Relaxed crystal structures

Ti64Ni (P-6m2), no spin, relaxed in r2SCAN:
{"group": "P-6m2", "cell": {"a": 11.848, "c": 9.237}, "sites": [["Ni", "1a", 0, 0, 0], ["Ti", "3j", 0.1049, 0.8951, 0], ["Ti", "3j", 0.5821, 0.4179, 0], ["Ti", "3j", 0.83, 0.17, 0], ["Ti", "1c", "1/3", "2/3", 0], ["Ti", "6l", 0.0873, 0.4254, 0], ["Ti", "3k", 0.0818, 0.9182, 0.5], ["Ti", "3k", 0.5846, 0.4154, 0.5], ["Ti", "3k", 0.8358, 0.1642, 0.5], ["Ti", "1d", "1/3", "2/3", 0.5], ["Ti", "6m", 0.0814, 0.417, 0.5], ["Ti", "6n", 0.9168, 0.0832, 0.2439], ["Ti", "6n", 0.4169, 0.5831, 0.2533], ["Ti", "6n", 0.1698, 0.8302, 0.2579], ["Ti", "2i", "2/3", "1/3", 0.2463], ["Ti", "12o", 0.917, 0.5843, 0.2501]]}
